Relaxed structures: R-3 CrGeTe3(0001) on I41/amd ZrSiO4(100)

2 cells of CrGeTe3(0001) on 2 of ZrSiO4(100), with [2-1-10] along [010]; the film is strained by +0.6% and −3.9% in the plane and +1.8% along its normal. The learned potential PET-MAD placed the film on the substrate, for up to three pairs of terminations. DFT then relaxed up to 6 Å on each side of the interface, with the rest of the substrate held and the rest of the film rigid, and the same atoms of each slab alone.

The interface (16 Cr, 16 Ge, 96 O, 24 Si, 48 Te and 24 Zr atoms), relaxed in r2SCAN+rVV10:
224
Lattice="0 6.6055 0 -11.9793 0 0 0 0 60.48" pbc="T T F"
O -7.23 3.301 7.143
O -1.24 3.301 7.143
O -6.248 6.604 7.142
O -0.259 6.604 7.142
O -8.592 1.187 8.187
O -2.603 1.187 8.187
O -10.872 2.111 8.186
O -4.883 2.111 8.186
Si -6.021 3.301 8.201
Si -0.032 3.301 8.201
O -10.873 4.492 8.185
O -4.884 4.492 8.185
O -8.594 5.413 8.185
O -2.605 5.413 8.185
Si -7.455 6.603 8.201
Si -1.465 6.603 8.201
Zr -8.914 3.301 8.363
Zr -2.924 3.301 8.363
Zr -10.554 6.603 8.361
Zr -4.564 6.603 8.361
O -6.999 3.302 9.549
O -1.009 3.302 9.549
O -6.476 6.604 9.549
O -0.487 6.604 9.549
O -9.387 3.302 10.399
O -3.398 3.302 10.399
O -10.081 6.604 10.399
O -4.091 6.604 10.399
Zr -6.009 0 11.612
Zr -0.019 0 11.612
O -7.924 1.22 11.619
O -1.935 1.22 11.619
O -11.543 2.082 11.62
O -5.554 2.082 11.62
Si -10.474 3.302 11.616
Zr -7.467 3.303 11.612
Si -4.484 3.302 11.616
Zr -1.478 3.303 11.612
O -11.543 4.522 11.621
O -5.553 4.522 11.621
O -7.923 5.385 11.621
O -1.933 5.385 11.621
Si -8.993 6.604 11.615
Si -3.003 6.604 11.615
O -10.058 0 12.834
O -4.068 0 12.834
O -9.409 3.303 12.834
O -3.419 3.303 12.834
O -6.414 0 13.701
O -0.424 0 13.701
O -7.063 3.303 13.701
O -1.073 3.303 13.701
Zr -10.482 0 14.919
Si -7.487 0 14.919
Zr -4.492 0 14.919
Si -1.497 0 14.919
O -8.56 1.218 14.919
O -2.571 1.218 14.919
O -10.906 2.085 14.919
O -4.917 2.085 14.919
Zr -8.985 3.303 14.919
Si -5.99 3.303 14.919
Zr -2.995 3.303 14.919
Si 0 3.303 14.919
O -10.906 4.521 14.919
O -4.917 4.521 14.919
O -8.56 5.387 14.919
O -2.571 5.387 14.919
O -6.414 0 16.137
O -0.424 0 16.137
O -7.063 3.303 16.137
O -1.073 3.303 16.137
O -10.058 0 17.003
O -4.068 0 17.003
O -9.409 3.303 17.003
O -3.419 3.303 17.003
Si -8.985 0 18.222
Zr -5.99 0 18.222
Si -2.995 0 18.222
Zr 0 0 18.222
O -7.911 1.218 18.222
O -1.922 1.218 18.222
O -11.555 2.085 18.222
O -5.565 2.085 18.222
Si -10.482 3.303 18.222
Zr -7.487 3.303 18.222
Si -4.492 3.303 18.222
Zr -1.497 3.303 18.222
O -11.555 4.521 18.222
O -5.565 4.521 18.222
O -7.911 5.387 18.222
O -1.922 5.387 18.222
O -10.058 0 19.44
O -4.068 0 19.44
O -9.409 3.303 19.44
O -3.419 3.303 19.44
O -6.414 0 20.306
O -0.424 0 20.306
O -7.063 3.303 20.306
O -1.073 3.303 20.306
Zr -10.467 0.001 21.524
Si -7.481 0.001 21.522
Zr -4.474 0 21.522
O -8.549 1.223 21.52
O -2.558 1.22 21.527
O -10.92 2.081 21.52
O -4.928 2.083 21.525
Zr -9.004 3.303 21.525
Si -5.998 3.304 21.525
Zr -3.011 3.304 21.523
Si -0.009 3.302 21.527
O -10.918 4.522 21.528
O -4.93 4.526 21.52
O -8.55 5.386 21.526
O -2.557 5.384 21.519
Si -1.489 6.604 21.527
O -6.391 0.008 22.738
O -7.088 3.31 22.742
O -1.094 3.296 22.747
O -0.404 6.598 22.748
O -10.005 0.02 23.587
O -9.47 3.279 23.593
O -3.477 3.325 23.583
O -4.011 6.584 23.586
Zr -5.938 0.012 24.775
Zr -7.542 3.309 24.785
Zr -1.559 3.294 24.792
Zr -11.921 6.591 24.797
Si -3.026 0.006 24.916
O -1.884 1.186 24.905
O -5.606 2.121 24.873
Si -10.452 3.299 24.926
Si -4.469 3.306 24.908
O -11.597 4.48 24.913
O -7.872 5.416 24.874
Si -9.011 6.598 24.911
O -7.883 1.19 24.965
O -11.579 2.101 24.982
O -5.596 4.502 24.968
O -1.902 5.411 24.964
O -4.231 0.064 25.986
O -9.246 3.346 25.995
O -3.275 3.274 25.983
O -10.204 6.548 25.988
Te -6.234 2.115 28.63
Te -7.785 5.409 28.65
Te -0.251 5.417 28.638
Te -10.034 1.708 28.693
Te -1.777 2.09 28.666
Te -4.033 4.994 28.696
Ge -4.017 0.893 29.18
Ge -10.008 4.206 29.188
Cr -8.017 0.911 30.404
Cr -0.031 0.901 30.441
Cr -6.024 4.21 30.432
Cr -2.027 4.206 30.409
Ge -4.026 0.914 31.568
Ge -10.018 4.221 31.574
Te -9.996 0.096 32.173
Te -7.82 3.002 32.162
Te -0.245 3.021 32.168
Te -4.014 3.395 32.168
Te -6.237 6.326 32.16
Te -1.832 6.301 32.168
Te -2.056 1.836 35.683
Te -10.224 2.205 35.683
Te -5.805 2.171 35.683
Te -8.046 5.139 35.683
Te -11.795 5.474 35.683
Te -4.235 5.508 35.683
Ge -8.025 0.97 36.227
Ge -2.035 4.273 36.227
Cr -0.039 0.97 37.418
Cr -6.029 4.273 37.418
Cr -4.032 0.97 37.463
Cr -10.022 4.273 37.463
Ge -8.025 0.97 38.653
Ge -2.035 4.273 38.653
Te -2.015 0.104 39.198
Te -11.815 3.037 39.198
Te -4.255 3.071 39.198
Te -8.005 3.406 39.198
Te -5.826 6.34 39.198
Te -10.245 6.374 39.198
Te -6.049 1.836 42.74
Te -9.799 2.171 42.74
Te -2.238 2.205 42.74
Te -0.059 5.139 42.74
Te -8.228 5.508 42.74
Te -3.809 5.474 42.74
Ge -0.039 0.97 43.285
Ge -6.029 4.273 43.285
Cr -8.025 0.97 44.52
Cr -4.032 0.97 44.476
Cr -10.022 4.273 44.476
Cr -2.035 4.273 44.52
Ge -0.039 0.97 45.711
Ge -6.029 4.273 45.711
Te -6.008 0.104 46.256
Te -3.829 3.037 46.256
Te -8.248 3.071 46.256
Te -0.018 3.406 46.256
Te -9.819 6.34 46.256
Te -2.259 6.374 46.256
Te -10.042 1.836 49.798
Te -6.231 2.205 49.798
Te -1.812 2.171 49.798
Te -4.052 5.139 49.798
Te -7.802 5.474 49.798
Te -0.241 5.508 49.798
Ge -4.032 0.97 50.343
Ge -10.022 4.273 50.343
Cr -8.025 0.97 51.533
Cr -2.035 4.273 51.533
Cr -0.039 0.97 51.578
Cr -6.029 4.273 51.578
Ge -4.032 0.97 52.769
Ge -10.022 4.273 52.769
Te -10.001 0.104 53.313
Te -7.822 3.037 53.313
Te -0.262 3.071 53.313
Te -4.011 3.406 53.313
Te -1.833 6.34 53.313
Te -6.252 6.374 53.313

The strained slab of R-3 CrGeTe3(0001) alone (16 Cr, 16 Ge and 48 Te atoms), relaxed in r2SCAN+rVV10:
80
Lattice="0 6.6055 0 -11.9793 0 0 0 0 38.4" pbc="T T F"
Te -10.023 1.71 6.859
Te -6.235 2.104 6.857
Te -1.812 2.094 6.856
Te -4.035 5.013 6.86
Te -7.803 5.396 6.858
Te -0.246 5.408 6.855
Ge -4.027 0.899 7.437
Ge -10.018 4.201 7.437
Cr -8.018 0.898 8.604
Cr -0.037 0.898 8.619
Cr -6.027 4.201 8.621
Cr -2.028 4.202 8.602
Ge -4.029 0.898 9.814
Ge -10.016 4.201 9.814
Te -10.006 0.089 10.368
Te -7.807 2.989 10.371
Te -0.256 3.007 10.37
Te -4.016 3.392 10.367
Te -6.248 6.308 10.373
Te -1.819 6.293 10.369
Te -2.052 1.769 13.914
Te -10.22 2.138 13.914
Te -5.801 2.104 13.914
Te -8.041 5.072 13.914
Te -11.791 5.407 13.914
Te -4.231 5.441 13.914
Ge -8.021 0.903 14.458
Ge -2.031 4.206 14.458
Cr -0.035 0.903 15.649
Cr -6.024 4.206 15.649
Cr -4.028 0.903 15.694
Cr -10.018 4.206 15.694
Ge -8.021 0.903 16.884
Ge -2.031 4.206 16.884
Te -2.011 0.037 17.429
Te -11.811 2.97 17.429
Te -4.251 3.004 17.429
Te -8.001 3.34 17.429
Te -10.241 6.307 17.429
Te -5.822 6.273 17.429
Te -6.045 1.769 20.971
Te -9.794 2.104 20.971
Te -2.234 2.138 20.971
Te -0.055 5.072 20.971
Te -8.224 5.441 20.971
Te -3.805 5.407 20.971
Ge -0.035 0.903 21.516
Ge -6.024 4.206 21.516
Cr -4.028 0.903 22.706
Cr -10.018 4.206 22.706
Cr -8.021 0.903 22.751
Cr -2.031 4.206 22.751
Ge -0.035 0.903 23.942
Ge -6.024 4.206 23.942
Te -6.004 0.037 24.486
Te -8.244 3.004 24.486
Te -3.825 2.97 24.486
Te -0.014 3.34 24.486
Te -9.815 6.273 24.486
Te -2.254 6.307 24.486
Te -10.038 1.769 28.029
Te -6.227 2.138 28.029
Te -1.808 2.104 28.029
Te -4.048 5.072 28.029
Te -7.798 5.407 28.029
Te -0.237 5.441 28.029
Ge -4.028 0.903 28.573
Ge -10.018 4.206 28.573
Cr -8.021 0.903 29.764
Cr -0.035 0.903 29.809
Cr -6.024 4.206 29.809
Cr -2.031 4.206 29.764
Ge -4.028 0.903 31
Ge -10.018 4.206 31
Te -9.997 0.037 31.544
Te -7.818 2.97 31.544
Te -0.258 3.004 31.544
Te -4.007 3.34 31.544
Te -6.248 6.307 31.544
Te -1.829 6.273 31.544
